Relaxed structures: GaSb/In0.875Al0.125As on In0.875Al0.125As(001)

Each layer is strained to the substrate's lattice, and an alloy is one quasirandom cell.

A superlattice of the two layers (Al3As24Ga24In21Sb24), relaxed in r2SCAN:
96
Lattice="8.5334 0 0 0 8.5334 0 0 0 36.6175" pbc="T T T"
Ga 0.004 0.004 0.747
Ga 4.262 0.004 0.787
Ga 0.005 4.263 0.782
Ga 4.262 4.263 0.801
Sb 2.123 0.002 2.316
Sb 6.41 0.004 2.307
Sb 2.128 4.266 2.333
Sb 6.405 4.264 2.323
Ga 2.129 2.13 3.861
Ga 6.405 2.131 3.856
Ga 2.129 6.404 3.858
Ga 6.404 6.404 3.851
Sb 4.268 2.131 5.397
Sb 8.532 2.132 5.404
Sb 4.268 6.403 5.395
Sb 8.532 6.402 5.402
Ga -0.001 0 6.943
Ga 4.268 0 6.941
Ga -0.001 4.268 6.942
Ga 4.268 4.267 6.939
Sb 2.133 0 8.481
Sb 6.401 0 8.483
Sb 2.132 4.267 8.484
Sb 6.401 4.267 8.486
Ga 2.131 2.131 10.026
Ga 6.403 2.131 10.027
Ga 2.131 6.403 10.026
Ga 6.403 6.403 10.027
Sb 0 2.125 11.577
Sb 4.267 2.131 11.562
Sb 0 6.409 11.576
Sb 4.267 6.403 11.562
Ga 0 0 13.143
Ga 4.267 0 13.107
Ga -0.001 4.267 13.106
Ga 4.267 4.267 13.097
Sb 2.138 4.267 14.637
Sb 6.395 4.268 14.639
Sb 2.155 0 14.672
Sb 6.379 -0.001 14.674
Ga 2.159 2.15 16.199
Ga 6.374 2.15 16.201
Ga 2.159 6.384 16.2
Ga 6.374 6.384 16.205
Sb 0.001 2.134 17.683
Sb 0.002 6.4 17.69
Sb 4.265 2.226 17.777
Sb 4.264 6.307 17.783
In 4.265 0.004 19.444
In 0 4.263 19.45
In 0.001 0.004 19.45
Al 4.263 4.262 19.47
As 2.227 4.255 20.895
As 6.303 4.262 20.88
As 2.134 0.014 20.98
As 6.399 0.006 20.967
In 2.149 2.153 22.508
In 6.384 2.153 22.475
In 2.148 6.383 22.462
In 6.383 6.381 22.456
As 4.287 2.134 24.046
As 8.514 2.143 24.02
As 4.269 6.4 23.999
As 8.529 6.389 23.973
In 4.292 4.288 25.548
In 8.506 4.287 25.541
In 8.506 8.511 25.546
In 4.291 8.512 25.552
As 2.141 -0.001 27.049
As 2.132 4.268 27.023
As 6.4 4.37 27.12
As 6.388 8.429 27.145
In 2.157 2.149 28.559
In 6.38 2.147 28.556
In 2.154 6.384 28.562
Al 6.382 6.382 28.559
As 8.431 6.399 29.944
As 0.001 2.13 30.04
As 4.371 6.3 30.032
As 4.27 2.231 30.126
Al 4.288 4.288 31.506
In 8.516 4.291 31.515
In 4.287 8.509 31.512
In 8.513 8.505 31.517
As 2.24 4.29 32.912
As 6.295 4.271 32.957
As 2.135 8.514 33.013
As 6.399 8.529 33.06
In 2.154 2.161 34.487
In 6.381 2.162 34.532
In 2.154 6.374 34.526
In 6.38 6.372 34.543
As 0.012 2.156 36.041
As 4.255 2.14 36.085
As 0.005 6.379 36.058
As 4.262 6.394 36.103
